Relaxed structures from a DFT study of the gas-phase abstraction Ir(MeCp)(chd) + O → Ir(cyclo[C(CH2)CHCHCHCH])(chd) + OH; chd: 1,3-cyclohexadiene

They can include metastable forms and fragments. Learned potentials proposed many of the starting structures.

The products' complex (12 C, 15 H, 1 Ir and 1 O atoms, triplet), relaxed in ωB97X-D3(BJ):
29
pbc="F F F"
Ir -0.22 0.061 -0.174
C 1.79 2.01 3.486
H 1.458 1.709 4.482
H 2.132 3.038 3.341
H -1.878 1.107 1.297
C 1.767 1.103 2.417
C 2.144 1.382 1.065
H 2.507 2.343 0.695
C 1.934 0.197 0.25
H 2.5 0.006 -0.663
C 1.377 -0.811 1.1
H 1.447 -1.885 0.91
C 1.328 -0.254 2.447
H 0.924 -0.761 3.324
C 0.258 -0.479 -2.188
H 1.282 -0.449 -2.566
C -0.566 0.692 -2.167
H -0.183 1.654 -2.517
C -1.83 0.536 -1.505
H -2.414 1.453 -1.358
C -2.642 -0.734 -1.754
H -3.104 -0.683 -2.755
H -3.472 -0.777 -1.032
C -1.75 -1.985 -1.624
H -2.04 -2.576 -0.741
H -1.86 -2.65 -2.498
C -0.29 -1.589 -1.468
H 0.397 -2.421 -1.275
O -0.995 0.765 1.474

The reactants' complex (12 C, 15 H, 1 Ir and 1 O atoms, triplet), relaxed in ωB97X-D3(BJ):
29
pbc="F F F"
Ir -0.334 -0.067 -0.49
C -0.818 0.142 3.485
H 0.151 0.271 3.994
H -1.625 0.33 4.209
H -0.886 -0.913 3.166
C -0.933 1.034 2.296
C 0.113 1.195 1.276
H 1.174 1.104 1.518
C -0.426 2.047 0.261
H 0.16 2.665 -0.421
C -1.784 2.38 0.662
H -2.477 2.982 0.072
C -2.058 1.762 1.886
H -3.02 1.765 2.4
C 0.229 0.026 -2.541
H -0.282 0.718 -3.215
C 1.359 0.44 -1.767
H 1.733 1.465 -1.807
C 1.75 -0.501 -0.764
H 2.445 -0.129 -0.003
C 1.874 -1.984 -1.072
H 1.781 -2.54 -0.125
H 2.885 -2.194 -1.463
C 0.783 -2.42 -2.064
H 1.223 -2.678 -3.044
H 0.268 -3.323 -1.704
C -0.239 -1.304 -2.252
H -1.189 -1.594 -2.712
O -1.859 -0.679 0.22
